Relaxed crystal structures

VPd3 (Pm-3m), relaxed in r2SCAN:
{"group": "Pm-3m", "cell": {"a": 3.877}, "sites": [["V", "1a", 0, 0, 0], ["Pd", "3c", 0, 0.5, 0.5]]}

NpGe3 (Pm-3m), relaxed in r2SCAN:
{"group": "Pm-3m", "cell": {"a": 4.252}, "sites": [["Np", "1a", 0, 0, 0], ["Ge", "3c", 0, 0.5, 0.5]]}

UGe3 (C2/m), relaxed in r2SCAN:
{"group": "C2/m", "cell": {"a": 9.728, "b": 3.877, "c": 4.511, "beta": 109.03}, "sites": [["U", "2a", 0, 0, 0], ["Ge", "2d", 0, 0.5, 0.5], ["Ge", "4i", 0.2409, 0, 0.6892]]}

Ni3Al (Pm-3m), relaxed in r2SCAN:
{"group": "Pm-3m", "cell": {"a": 3.526}, "sites": [["Ni", "3c", 0, 0.5, 0.5], ["Al", "1a", 0, 0, 0]]}

La3Tl (Pm-3m), relaxed in r2SCAN:
{"group": "Pm-3m", "cell": {"a": 5.077}, "sites": [["La", "3c", 0, 0.5, 0.5], ["Tl", "1a", 0, 0, 0]]}

UAl3 (Pm-3m), relaxed in r2SCAN:
{"group": "Pm-3m", "cell": {"a": 4.288}, "sites": [["U", "1a", 0, 0, 0], ["Al", "3c", 0, 0.5, 0.5]]}

YAl3 (Pm-3m), relaxed in r2SCAN:
{"group": "Pm-3m", "cell": {"a": 4.244}, "sites": [["Y", "1a", 0, 0, 0], ["Al", "3c", 0, 0.5, 0.5]]}
